Relaxed point defects in NiFe2O4 (P4122)

Each is one defect in a periodic cell, named by the atoms that it adds and removes. Nearby atoms may have rearranged, and its site needn't be the most stable one. Unless it was free, the lattice is the bulk crystal's, which may come from another functional.

One O vacancy (Fe32Ni16O63, net moment 32 μB), relaxed in r2SCAN+U:
111
Lattice="-11.8182 0 0 0 -11.8182 0 5.9091 5.9091 8.3568" pbc="T T T"
O -1.507 -11.751 0.013
O -10.278 -11.72 0.016
O -7.411 -5.839 0.026
O -1.499 -5.836 0.022
Ni -5.905 -4.442 0.002
O -7.408 -11.739 0.052
O -7.416 -8.933 0.075
O -1.517 -8.923 0.056
O -7.416 -3.019 0.072
O -1.503 -3.019 0.068
Fe -10.344 -7.396 1.048
Fe -4.409 -7.383 1.028
Fe -4.422 -1.476 1.041
Fe -10.333 -1.468 1.056
O -2.916 -10.304 2.011
O -0.14 -10.312 2.005
O -8.79 -4.403 2.015
O -2.885 -4.397 2.017
O -5.999 -10.321 2.054
Fe -1.449 -8.855 2.076
Fe -7.306 -8.844 2.057
O -8.791 -7.473 2.149
O -5.947 -7.392 2.104
O -0.072 -7.413 2.115
Ni -7.367 -5.915 2.085
Ni -1.461 -5.905 2.085
O -5.975 -4.404 2.065
O -0.066 -4.402 2.059
Fe -7.338 -2.96 2.091
Fe -1.427 -2.953 2.084
O -5.97 -1.508 2.114
O -0.069 -1.503 2.114
Ni -7.333 -0.004 2.063
Ni -1.484 -0.003 2.078
O -2.888 -7.408 2.158
O -8.775 -1.48 2.153
O -2.889 -1.513 2.158
Fe -4.424 -4.431 3.134
Fe 1.484 -4.434 3.127
Fe -4.44 1.48 3.135
Fe 1.157 1.47 3.36
O -7.435 -8.827 4.063
O -1.514 -8.791 4.106
O -7.409 -5.988 4.143
O -1.507 -5.976 4.144
O -7.41 -2.894 4.105
O -1.511 -2.887 4.1
O -7.415 -0.056 4.111
O -4.401 -8.796 4.246
Fe -8.864 -7.354 4.175
Ni -5.905 -7.376 4.17
Ni -0.004 -7.354 4.187
Fe -2.953 -7.339 4.179
O -4.403 -5.978 4.208
O 1.515 -5.973 4.199
O -4.398 -2.886 4.245
O 1.518 -2.904 4.245
Ni -5.906 -1.465 4.176
Ni -0.002 -1.486 4.185
Fe -8.857 -1.434 4.176
Fe -2.953 -1.431 4.176
O -4.404 -0.068 4.201
O -1.506 -0.071 4.152
O 1.508 -8.735 4.293
O 1.508 -0.142 4.253
Fe -7.377 -4.439 5.217
Fe -1.464 -4.428 5.208
Fe -7.396 1.476 5.212
Fe -1.467 1.482 5.218
O -3.017 -7.413 6.201
O 2.904 -7.413 6.202
O -5.826 -1.508 6.24
O -3.018 -1.507 6.197
O 2.904 -1.518 6.2
O -5.828 4.41 6.238
Ni -4.428 -5.9 6.274
Ni 1.475 -5.907 6.263
O -5.827 -4.404 6.29
O -3.007 -4.39 6.3
O 0.078 -4.406 6.289
O 2.898 -4.403 6.331
Fe -4.461 -2.961 6.265
Fe 1.444 -2.958 6.26
O 0.069 -1.52 6.255
Ni -4.441 0.003 6.266
Ni 1.471 -0.012 6.283
O -5.842 1.508 6.284
O -3.016 1.513 6.335
O 0.076 1.509 6.3
O 2.892 1.513 6.336
Fe -4.474 2.955 6.268
Fe 1.436 2.973 6.284
O 0.064 4.42 6.26
Fe -1.48 -1.474 7.311
Fe 4.441 -1.476 7.308
Fe -1.482 4.435 7.323
Fe 4.442 4.43 7.309
O 1.509 -5.839 8.327
Fe -2.923 -4.461 8.349
Fe 2.961 -4.477 8.349
Ni -5.905 -4.443 8.35
Ni 0.011 -4.443 8.346
O -4.37 -3.04 8.31
O 1.514 -3.021 8.28
O -4.399 0.066 8.333
O 1.513 0.079 8.331
O -4.394 2.897 8.289
O 1.516 2.891 8.295
Fe -2.953 1.434 8.353
Fe 2.964 1.436 8.353
Ni -5.903 1.467 8.353
